Relaxed structures from a DFT study of N on C's site next to a vacancy of C in SiC (P63mc)

They can include metastable forms and reference structures, such as a clean host or a free molecule. Learned potentials proposed many of the starting structures, and made any amorphous part.

A periodic cell (C198NSi200, charge +1), relaxed in r2SCAN:
399
Lattice="15.3894 0 0 -7.6947 13.3276 0 0 0 20.1543" pbc="T T T"
Si 3.079 0.001 0
Si 6.157 0.001 0.001
Si 9.235 0.001 -0.001
Si 1.539 2.667 0
Si 4.618 2.667 0.002
Si 7.696 2.666 -0.002
Si 0 5.332 0
Si 3.08 5.333 0.004
Si 6.159 5.332 0.003
Si -1.538 7.998 0.001
Si 1.541 7.999 0.005
Si 4.621 7.999 0.007
Si 7.698 7.998 0
Si -3.077 10.664 0
Si 0.002 10.664 0.003
Si 3.08 10.665 0.004
Si 6.158 10.665 0
C 3.076 0 1.89
C 6.153 -0.001 1.891
C 12.309 -0.001 1.886
C 15.386 -0.001 1.886
C 1.536 2.665 1.891
C 4.614 2.665 1.893
C 7.692 2.664 1.888
C 10.77 2.664 1.884
C 13.847 2.664 1.885
C -0.003 5.329 1.891
C 3.075 5.331 1.895
C 6.152 5.33 1.893
C 9.231 5.33 1.885
C 12.308 5.328 1.885
C -1.541 7.994 1.891
C 1.536 7.994 1.896
C 4.615 7.995 1.896
C 7.693 7.995 1.889
C 10.77 7.994 1.885
C -3.08 10.662 1.889
C -0.001 10.66 1.893
C 3.075 10.66 1.894
C 6.153 10.661 1.89
C 9.232 10.661 1.887
C 1.536 13.326 1.889
Si -0.004 1.775 2.514
Si 3.074 1.776 2.519
Si 6.152 1.776 2.52
Si 9.23 1.775 2.516
Si 12.307 1.774 2.513
Si -1.544 4.44 2.514
Si 1.535 4.441 2.519
Si 4.612 4.442 2.524
Si 7.691 4.441 2.517
Si 10.767 4.44 2.512
Si -3.082 7.106 2.515
Si -0.003 7.105 2.522
Si 3.075 7.107 2.525
Si 6.154 7.107 2.522
Si 9.231 7.106 2.516
Si -4.619 9.772 2.516
Si -1.542 9.772 2.519
Si 1.536 9.769 2.525
Si 4.614 9.772 2.522
Si 7.692 9.772 2.518
Si -6.159 12.437 2.515
Si -3.081 12.437 2.52
Si -0.003 12.437 2.52
Si 3.074 12.437 2.518
Si 6.152 12.437 2.516
C -0.007 1.772 4.414
C 3.07 1.774 4.42
C 6.147 1.774 4.417
C 9.225 1.772 4.413
C 12.303 1.77 4.413
C -1.549 4.436 4.413
C 1.53 4.438 4.42
C 4.604 4.441 4.424
C 7.684 4.439 4.414
C 10.761 4.437 4.408
C -3.085 7.104 4.411
C -0.008 7.098 4.424
C 3.07 7.103 4.425
C 6.149 7.105 4.419
C 9.227 7.105 4.413
C -4.622 9.77 4.413
C -1.545 9.77 4.415
C 1.531 9.762 4.426
C 4.611 9.769 4.419
C 7.69 9.77 4.415
C -6.161 12.435 4.413
C -3.085 12.436 4.418
C -0.007 12.433 4.418
C 3.069 12.431 4.415
C 6.15 12.434 4.413
Si 1.531 2.661 5.031
Si 4.609 2.663 5.039
Si 7.686 2.662 5.036
Si 10.761 2.66 5.03
Si 13.84 2.658 5.024
Si -0.011 5.321 5.034
Si 3.064 5.33 5.049
Si 6.146 5.329 5.04
Si 9.222 5.327 5.031
Si 12.296 5.326 5.024
Si -1.548 7.994 5.033
Si 4.61 7.992 5.042
Si 7.689 7.993 5.037
Si 10.766 7.994 5.033
Si -3.084 10.657 5.038
Si -0.007 10.656 5.041
Si 3.07 10.653 5.041
Si 6.15 10.657 5.036
Si 9.229 10.658 5.035
Si -4.624 13.323 5.037
Si -1.546 13.323 5.039
Si 1.531 13.322 5.036
Si 4.607 13.318 5.031
Si 7.689 13.32 5.03
Si 1.53 7.983 5.052
C 1.525 2.661 6.937
C 4.603 2.662 6.932
C 7.682 2.66 6.927
C 10.759 2.657 6.921
C 13.836 2.651 6.928
C -0.026 5.305 6.944
C 6.138 5.328 6.931
C 9.216 5.325 6.921
C 12.289 5.322 6.913
C -1.548 7.991 6.921
C 4.606 7.989 6.934
C 7.686 7.993 6.928
C 10.765 7.994 6.924
C 3.066 10.647 6.933
C -3.085 10.656 6.931
C -0.009 10.652 6.932
C 6.149 10.655 6.927
C 9.228 10.658 6.927
C -4.627 13.324 6.931
C -1.548 13.322 6.93
C 1.529 13.319 6.927
C 4.604 13.315 6.922
C 7.688 13.319 6.923
C 3.051 5.329 6.951
C 1.522 7.97 6.954
Si 13.838 0.864 7.54
Si -0.02 3.528 7.509
Si 12.291 3.549 7.538
Si -1.57 6.216 7.534
Si 10.75 6.217 7.544
Si 1.529 0.879 7.554
Si 4.609 0.884 7.559
Si 7.685 0.883 7.557
Si 10.761 0.879 7.552
Si 9.22 3.55 7.551
Si 3.069 3.553 7.559
Si 6.144 3.552 7.558
Si 1.497 6.191 7.601
Si 4.599 6.216 7.567
Si 7.679 6.216 7.556
Si -3.084 8.878 7.559
Si -0.011 8.876 7.565
Si 3.064 8.868 7.568
Si 6.147 8.879 7.559
Si 9.226 8.881 7.556
Si -4.623 11.545 7.559
Si -1.546 11.544 7.56
Si 1.53 11.541 7.559
Si 4.606 11.536 7.555
Si 7.688 11.541 7.555
C 10.765 0.88 9.448
C 13.845 0.87 9.432
N -0.037 3.48 9.386
C 12.314 3.549 9.435
C 9.225 3.55 9.448
C -1.596 6.206 9.409
C 10.737 6.219 9.435
C 1.518 0.905 9.458
C 4.608 0.889 9.456
C 7.687 0.885 9.453
C 3.043 3.555 9.457
C 6.139 3.553 9.455
C 1.432 6.137 9.55
C 4.584 6.213 9.464
C 7.674 6.217 9.452
C -3.076 8.873 9.461
C -0.009 8.87 9.462
C 3.055 8.854 9.465
C 6.149 8.88 9.455
C 9.229 8.884 9.453
C -1.543 11.545 9.457
C 1.532 11.541 9.456
C 4.608 11.535 9.452
C 7.692 11.547 9.452
C -4.622 11.553 9.457
Si 13.81 2.615 10.048
Si 12.262 5.337 10.046
Si 3.073 0.004 10.079
Si 1.532 2.668 10.076
Si 4.604 2.664 10.08
Si 7.684 2.662 10.076
Si 10.76 2.655 10.069
Si -0.204 5.214 10.148
Si 3.046 5.326 10.107
Si 6.138 5.33 10.081
Si 9.212 5.329 10.072
Si -1.534 7.972 10.079
Si 1.509 7.967 10.106
Si 4.611 7.992 10.084
Si 7.69 7.995 10.077
Si 10.767 7.993 10.074
Si 3.066 10.646 10.081
Si -3.078 10.656 10.079
Si -0.005 10.653 10.081
Si 6.152 10.657 10.078
Si 9.232 10.659 10.078
Si -1.544 13.324 10.077
Si 1.53 13.32 10.076
Si 4.601 13.311 10.072
Si 7.688 13.316 10.078
C 13.849 2.631 11.916
C 12.29 5.338 11.926
C 0.006 0.012 11.962
C 3.066 0.026 11.965
C 6.153 0.002 11.966
C 4.608 2.681 11.967
C 7.689 2.666 11.964
C 10.768 2.662 11.954
C 1.472 2.783 11.952
C 6.161 5.338 11.969
C 9.233 5.331 11.96
C 3.105 5.362 11.985
C -1.474 7.912 11.972
C -4.6 7.994 11.963
C 1.58 8.014 11.986
C 4.643 8.012 11.972
C 7.709 8 11.966
C -3.064 10.647 11.967
C -6.147 10.666 11.966
C 0.008 10.655 11.97
C 3.087 10.666 11.969
C 6.167 10.671 11.966
C 1.536 13.325 11.964
C 4.616 13.324 11.958
Si -1.51 4.449 12.369
Si -0.004 1.79 12.591
Si 3.062 1.823 12.597
Si 6.151 1.779 12.599
Si 9.228 1.775 12.594
Si 12.3 1.771 12.585
Si 7.697 4.443 12.598
Si 10.77 4.436 12.588
Si 4.63 4.453 12.613
Si -3.059 7.098 12.591
Si 3.119 7.137 12.614
Si 6.173 7.116 12.602
Si 9.246 7.109 12.596
Si -1.51 9.744 12.604
Si -4.609 9.771 12.597
Si 1.552 9.786 12.611
Si 4.631 9.786 12.602
Si 7.704 9.778 12.598
Si -6.154 12.444 12.598
Si -3.075 12.443 12.599
Si -0.002 12.437 12.599
Si 3.077 12.441 12.597
Si 6.161 12.445 12.596
Si 1.548 4.605 12.69
Si 0.136 7.063 12.698
C -1.48 4.474 14.372
C 0.014 1.786 14.478
C 3.076 1.792 14.486
C 6.157 1.782 14.492
C 9.239 1.782 14.488
C 12.325 1.791 14.474
C 7.706 4.446 14.492
C 10.79 4.446 14.478
C 1.572 4.457 14.548
C 4.632 4.451 14.502
C -3.062 7.116 14.482
C 3.096 7.121 14.507
C 6.168 7.114 14.496
C 9.245 7.111 14.49
C -4.61 9.776 14.49
C -1.529 9.775 14.494
C 1.553 9.786 14.503
C 4.628 9.783 14.496
C 7.703 9.779 14.492
C -6.151 12.444 14.489
C -3.075 12.444 14.491
C 0.003 12.443 14.493
C 3.086 12.449 14.491
C 6.163 12.448 14.489
C 0.028 7.137 14.556
Si 0.007 0.007 15.112
Si 3.08 0.007 15.112
Si 6.159 0.004 15.117
Si 9.238 0.005 15.116
Si 12.321 0.011 15.111
Si -1.519 2.692 15.07
Si 1.548 2.673 15.127
Si 4.622 2.674 15.12
Si 7.7 2.67 15.115
Si 10.781 2.672 15.107
Si -3.045 5.336 15.068
Si 0.018 5.346 15.125
Si 3.107 5.348 15.145
Si 6.172 5.338 15.122
Si 9.248 5.335 15.111
Si -4.606 7.999 15.112
Si -1.531 8.007 15.13
Si 1.566 8.019 15.148
Si 4.635 8.008 15.126
Si 7.707 8.002 15.118
Si -6.148 10.666 15.116
Si -3.072 10.665 15.114
Si 0.008 10.667 15.122
Si 3.091 10.674 15.123
Si 6.166 10.67 15.118
C 0.006 0.008 16.999
C 3.082 0.007 17.001
C 6.159 0.004 17.005
C 9.238 0.004 17.003
C 12.318 0.009 16.998
C -1.53 2.683 16.973
C 1.544 2.669 17.01
C 4.62 2.67 17.006
C 7.699 2.668 17.003
C 10.779 2.669 16.995
C -3.058 5.33 16.973
C 0.004 5.335 17.01
C 3.091 5.341 17.024
C 6.165 5.336 17.009
C 9.243 5.333 16.999
C -4.608 8 17
C -1.535 8.002 17.013
C 1.554 8.007 17.026
C 4.628 8.004 17.013
C 7.704 8.001 17.005
C -6.149 10.667 17.003
C -3.072 10.666 17.003
C 0.005 10.666 17.009
C 3.086 10.669 17.01
C 6.163 10.669 17.005
Si 1.544 0.892 17.637
Si 4.621 0.892 17.637
Si 7.698 0.892 17.635
Si 10.777 0.893 17.631
Si 13.856 0.901 17.62
Si 0.004 3.559 17.634
Si 3.084 3.559 17.642
Si 6.161 3.558 17.637
Si 9.239 3.556 17.631
Si 12.32 3.56 17.619
Si -1.534 6.223 17.634
Si 1.546 6.226 17.644
Si 4.629 6.228 17.648
Si 7.705 6.223 17.636
Si 10.786 6.219 17.62
Si -3.073 8.89 17.638
Si 0.006 8.89 17.644
Si 3.091 8.894 17.649
Si 6.166 8.891 17.639
Si 9.242 8.888 17.634
Si -4.611 11.555 17.633
Si -1.535 11.554 17.637
Si 1.545 11.555 17.638
Si 4.624 11.558 17.636
Si 7.701 11.557 17.634
C 1.541 0.89 19.531
C 4.618 0.891 19.532
C 7.696 0.89 19.531
C 10.774 0.89 19.526
C 13.852 0.895 19.52
C 0.001 3.555 19.53
C 3.079 3.556 19.536
C 6.157 3.556 19.532
C 9.235 3.555 19.526
C 12.314 3.556 19.519
C -1.538 6.221 19.53
C 1.54 6.221 19.537
C 4.621 6.223 19.54
C 7.698 6.221 19.531
C 10.779 6.219 19.52
C -3.076 8.888 19.532
C 0.002 8.887 19.537
C 3.083 8.888 19.541
C 6.16 8.888 19.534
C 9.237 8.887 19.529
C -4.614 11.553 19.529
C -1.537 11.552 19.533
C 1.541 11.552 19.533
C 4.62 11.554 19.531
C 7.697 11.554 19.529
Si 0 0.003 20.149
Si 12.313 0.003 20.149
Si -1.539 2.668 20.148
Si 10.774 2.667 20.147
Si -3.076 5.331 20.148
Si 9.237 5.332 20.148
Si -4.615 7.996 20.149
Si -6.154 10.664 20.151

A periodic cell (C198NSi200, net moment 1 μB), relaxed in r2SCAN:
399
Lattice="15.3894 0 0 -7.6947 13.3276 0 0 0 20.1543" pbc="T T T"
Si 0.002 0.001 -0.001
Si 9.236 0.002 -0.001
Si 12.317 0.005 -0.002
Si 7.694 2.663 -0.001
Si 10.779 2.668 -0.002
Si -3.076 5.333 -0.001
Si 6.111 5.312 0.013
Si 9.219 5.327 0.004
Si 4.578 7.968 0.013
Si 7.675 7.985 0.009
Si 10.764 7.993 0.002
Si -3.082 10.66 -0.001
Si 3.075 10.664 -0.001
Si 6.145 10.653 0.004
Si 9.226 10.657 0.002
C 0.025 0.036 1.891
C 9.243 0.006 1.89
C 12.327 0.015 1.888
C 4.639 2.63 1.88
C -1.499 2.689 1.881
C 1.633 2.744 1.854
C 7.704 2.664 1.891
C 10.793 2.672 1.888
C -3.035 5.335 1.891
C 6.091 5.314 1.908
C 9.228 5.329 1.894
C 0.114 5.374 1.854
C 4.569 7.949 1.908
C -1.539 8.003 1.889
C 1.519 8.034 1.88
C 7.673 7.984 1.9
C 10.767 7.993 1.892
C -3.078 10.662 1.89
C -0.002 10.673 1.888
C 3.081 10.671 1.891
C 6.15 10.659 1.894
C 9.228 10.66 1.892
C -4.611 13.325 1.889
C -1.531 13.321 1.888
Si 2.026 4.724 2.039
Si 3.092 1.782 2.508
Si 6.174 1.766 2.52
Si 9.25 1.784 2.519
Si 12.343 1.796 2.516
Si 0.067 1.855 2.507
Si 7.677 4.435 2.528
Si 10.796 4.446 2.519
Si -1.438 4.462 2.507
Si -3.071 7.112 2.517
Si 0.011 7.119 2.508
Si 6.126 7.091 2.535
Si 9.226 7.106 2.523
Si -4.618 9.773 2.519
Si -1.537 9.777 2.518
Si 1.538 9.795 2.52
Si 4.601 9.762 2.528
Si 7.689 9.768 2.523
Si -6.149 12.444 2.517
Si -3.074 12.439 2.518
Si 0.008 12.444 2.52
Si 3.092 12.451 2.519
Si 6.17 12.458 2.519
Si 4.565 4.367 2.591
Si 2.986 7.101 2.591
C 0.037 1.822 4.409
C 3.079 1.806 4.414
C 6.163 1.778 4.418
C 9.246 1.784 4.416
C 12.333 1.79 4.413
C 7.694 4.444 4.422
C 10.794 4.449 4.414
C -1.482 4.453 4.409
C -3.068 7.112 4.414
C 0.026 7.095 4.414
C 6.15 7.105 4.429
C 9.236 7.11 4.418
C -4.613 9.776 4.415
C -1.53 9.773 4.415
C 1.544 9.78 4.418
C 4.618 9.773 4.422
C 7.697 9.775 4.418
C -6.148 12.446 4.414
C -3.074 12.447 4.415
C 0.008 12.444 4.416
C 3.09 12.447 4.416
C 6.171 12.455 4.414
C 4.607 4.433 4.471
C 3.065 7.105 4.471
N 1.564 4.457 4.629
Si 0.02 0.023 5.032
Si 3.08 0.014 5.038
Si 6.162 0.002 5.041
Si 9.243 0.006 5.039
Si 12.324 0.011 5.037
Si -1.517 2.679 5.034
Si 7.703 2.667 5.042
Si 10.788 2.672 5.037
Si -3.048 5.337 5.032
Si 9.244 5.334 5.038
Si -4.611 7.998 5.038
Si -1.527 7.992 5.038
Si 7.696 7.998 5.042
Si -6.152 10.667 5.038
Si -3.074 10.665 5.038
Si 0.004 10.668 5.041
Si 3.083 10.669 5.042
Si 6.163 10.67 5.038
Si 1.559 2.709 5.057
Si 4.627 2.656 5.061
Si 0.047 5.327 5.056
Si 3.064 5.323 5.085
Si 6.158 5.332 5.061
Si 1.536 8.011 5.061
Si 4.618 7.999 5.061
C 0.009 0.01 6.923
C 3.084 0.005 6.928
C 6.161 0.002 6.93
C 9.24 0.004 6.928
C 12.319 0.006 6.926
C -1.527 2.673 6.925
C 1.551 2.67 6.94
C 4.624 2.663 6.944
C 7.702 2.668 6.931
C 10.782 2.67 6.926
C -3.065 5.334 6.923
C 0.01 5.34 6.94
C 6.164 5.335 6.944
C 9.241 5.333 6.927
C -4.612 7.999 6.927
C -1.532 8 6.928
C 1.54 8.005 6.944
C 4.624 8.002 6.944
C 7.699 8 6.931
C -6.151 10.666 6.927
C -3.073 10.665 6.927
C 0.004 10.666 6.93
C 3.083 10.668 6.931
C 6.161 10.668 6.927
C 3.09 5.338 6.96
Si 1.546 0.892 7.562
Si 4.623 0.887 7.566
Si 7.701 0.891 7.56
Si 10.78 0.893 7.558
Si 13.858 0.895 7.556
Si 0.009 3.559 7.566
Si 3.088 3.556 7.578
Si 6.164 3.555 7.567
Si 9.242 3.557 7.559
Si 12.321 3.558 7.556
Si -1.532 6.225 7.562
Si 1.545 6.228 7.578
Si 4.628 6.226 7.577
Si 7.704 6.223 7.564
Si 10.781 6.221 7.555
Si -3.073 8.888 7.557
Si 0.001 8.892 7.566
Si 3.083 8.892 7.567
Si 6.163 8.892 7.564
Si 9.239 8.888 7.558
Si -4.613 11.554 7.557
Si -1.535 11.553 7.559
Si 1.543 11.555 7.56
Si 4.623 11.557 7.559
Si 7.7 11.558 7.555
C 1.543 0.89 9.456
C 4.62 0.888 9.459
C 7.698 0.89 9.455
C 10.777 0.891 9.453
C 13.855 0.892 9.452
C 0.004 3.557 9.458
C 3.083 3.555 9.466
C 6.161 3.556 9.46
C 9.239 3.556 9.454
C 12.316 3.557 9.452
C -1.536 6.223 9.456
C 1.543 6.224 9.466
C 4.623 6.224 9.466
C 7.701 6.223 9.458
C 10.777 6.221 9.452
C -3.076 8.887 9.452
C 0.001 8.889 9.459
C 3.082 8.889 9.46
C 6.161 8.889 9.458
C 9.237 8.887 9.454
C -4.614 11.552 9.452
C -1.537 11.552 9.454
C 1.542 11.553 9.455
C 4.621 11.554 9.454
C 7.698 11.554 9.452
Si 0.003 0.002 10.077
Si 3.081 0 10.079
Si 6.159 0 10.078
Si 9.238 0.003 10.078
Si 12.316 0.003 10.077
Si -1.536 2.668 10.076
Si 1.542 2.666 10.08
Si 4.622 2.665 10.082
Si 7.7 2.667 10.079
Si 10.777 2.668 10.077
Si -3.075 5.333 10.077
Si 0.002 5.334 10.08
Si 3.083 5.334 10.084
Si 6.162 5.333 10.083
Si 9.238 5.333 10.079
Si -4.614 7.998 10.077
Si -1.538 8 10.079
Si 1.541 8.002 10.082
Si 4.622 8.001 10.083
Si 7.699 7.999 10.081
Si -6.154 10.664 10.077
Si -3.076 10.664 10.076
Si 0.002 10.666 10.078
Si 3.082 10.667 10.079
Si 6.16 10.666 10.079
C 0 -0.001 11.965
C 6.158 -0.001 11.965
C 9.236 0.002 11.966
C 12.313 0.001 11.966
C -1.539 2.666 11.963
C 1.539 2.664 11.965
C 4.62 2.665 11.967
C 7.698 2.667 11.967
C 10.774 2.667 11.966
C -3.079 5.332 11.965
C -0.001 5.332 11.965
C 3.079 5.332 11.968
C 6.158 5.332 11.97
C 9.234 5.332 11.968
C -4.618 7.997 11.966
C -1.54 7.998 11.966
C 1.539 8 11.967
C 4.619 7.999 11.97
C 7.695 7.997 11.97
C -6.156 10.662 11.966
C -3.078 10.662 11.965
C 0 10.665 11.965
C 3.081 10.665 11.967
C 6.157 10.663 11.968
C -4.616 13.326 11.966
Si -0.002 1.775 12.593
Si 3.079 1.775 12.593
Si 6.16 1.776 12.594
Si 9.236 1.778 12.597
Si 12.312 1.778 12.596
Si -1.542 4.442 12.593
Si 1.538 4.442 12.592
Si 4.619 4.443 12.595
Si 7.695 4.443 12.6
Si 10.772 4.443 12.598
Si -3.079 7.109 12.597
Si -0.001 7.11 12.593
Si 3.079 7.11 12.595
Si 6.156 7.109 12.601
Si 9.233 7.109 12.6
Si -4.617 9.774 12.597
Si -1.539 9.775 12.596
Si 1.54 9.779 12.594
Si 4.617 9.774 12.6
Si 7.695 9.774 12.6
Si -6.156 12.438 12.597
Si -3.077 12.439 12.596
Si 0.002 12.441 12.596
Si 3.08 12.441 12.597
Si 6.156 12.439 12.598
C -0.006 1.772 14.484
C 3.077 1.773 14.485
C 6.16 1.773 14.484
C 9.234 1.777 14.492
C 12.309 1.776 14.491
C -1.547 4.44 14.484
C 1.534 4.44 14.482
C 4.616 4.44 14.486
C 7.691 4.442 14.497
C 10.767 4.443 14.493
C -3.082 7.108 14.492
C -0.004 7.11 14.485
C 3.075 7.109 14.486
C 6.152 7.106 14.497
C 9.23 7.107 14.496
C -4.619 9.773 14.493
C -1.541 9.775 14.49
C 1.538 9.78 14.484
C 4.614 9.771 14.497
C 7.692 9.771 14.496
C -6.158 12.436 14.492
C -3.078 12.438 14.49
C 0.001 12.44 14.49
C 3.078 12.44 14.492
C 6.153 12.435 14.493
Si 9.233 0 15.115
Si 12.31 -0.001 15.116
Si 1.532 2.66 15.099
Si 4.622 2.659 15.1
Si 7.694 2.664 15.115
Si 10.771 2.665 15.116
Si 13.847 2.664 15.111
Si -0.008 5.329 15.099
Si 3.074 5.329 15.101
Si 6.149 5.329 15.12
Si 9.229 5.331 15.12
Si 12.306 5.33 15.113
Si -1.542 7.997 15.111
Si 1.536 8.004 15.1
Si 4.611 7.992 15.12
Si 7.69 7.994 15.122
Si 10.769 7.996 15.118
Si -3.08 10.661 15.115
Si -0.001 10.664 15.112
Si 3.076 10.663 15.115
Si 6.153 10.658 15.12
Si 9.231 10.66 15.118
Si -4.618 13.325 15.111
Si -1.538 13.326 15.112
Si 7.691 13.324 15.113
C 9.233 0 17.005
C 12.31 -0.001 17.005
C 1.529 2.655 16.978
C 4.625 2.654 16.978
C 7.693 2.663 17.005
C 10.771 2.665 17.005
C 13.848 2.664 16.999
C -0.015 5.328 16.978
C 3.063 5.323 16.981
C 6.14 5.327 17.013
C 9.223 5.33 17.011
C 12.303 5.33 17.001
C -1.545 7.998 16.999
C 1.533 8.01 16.978
C 4.606 7.986 17.013
C 7.684 7.991 17.014
C 10.765 7.994 17.008
C -3.082 10.66 17.004
C -0.003 10.664 17.001
C 3.075 10.663 17.005
C 6.15 10.654 17.011
C 9.228 10.658 17.008
C -4.619 13.322 16.999
C -1.539 13.324 17.001
C 7.69 13.321 17.001
Si 1.535 0.882 17.625
Si 4.616 0.883 17.627
Si 7.693 0.887 17.634
Si 10.772 0.889 17.635
Si 13.85 0.889 17.633
Si 3.078 3.53 17.583
Si 6.151 3.548 17.631
Si 0.001 3.555 17.619
Si 9.231 3.552 17.637
Si 12.311 3.554 17.633
Si -1.547 6.22 17.625
Si 1.518 6.232 17.583
Si 4.588 6.203 17.644
Si 7.679 6.213 17.646
Si 10.765 6.217 17.639
Si -3.084 8.884 17.635
Si -0.005 8.887 17.627
Si 3.07 8.884 17.631
Si 6.142 8.875 17.646
Si 9.224 8.88 17.641
Si -4.621 11.547 17.635
Si -1.542 11.549 17.633
Si 4.613 11.55 17.637
Si 7.688 11.546 17.639
Si 1.536 11.551 17.634
C 3.085 3.496 19.438
C 1.492 6.255 19.438
C 1.536 0.875 19.518
C 4.618 0.877 19.524
C 7.695 0.886 19.531
C 10.775 0.89 19.531
C 13.854 0.893 19.529
C 6.151 3.544 19.529
C 0.013 3.562 19.514
C 9.233 3.551 19.533
C 12.317 3.556 19.529
C -1.553 6.224 19.518
C 7.664 6.206 19.546
C 10.762 6.215 19.537
C -3.087 8.884 19.532
C -0.01 8.892 19.524
C 3.067 8.887 19.529
C 6.129 8.866 19.546
C 9.218 8.877 19.538
C -4.623 11.544 19.532
C -1.543 11.549 19.529
C 7.685 11.544 19.537
C 1.537 11.553 19.531
C 4.614 11.552 19.533
C 4.552 6.183 19.565
Si -1.522 2.676 20.145
Si 1.558 2.658 20.123
Si 4.613 2.655 20.134
Si 2.944 5.254 20.08
Si 0.003 5.352 20.123
Si 1.527 8 20.134
Si -1.544 7.998 20.15
Si -0.004 10.665 20.151
Si -4.619 13.323 20.15
Si -1.538 13.323 20.151
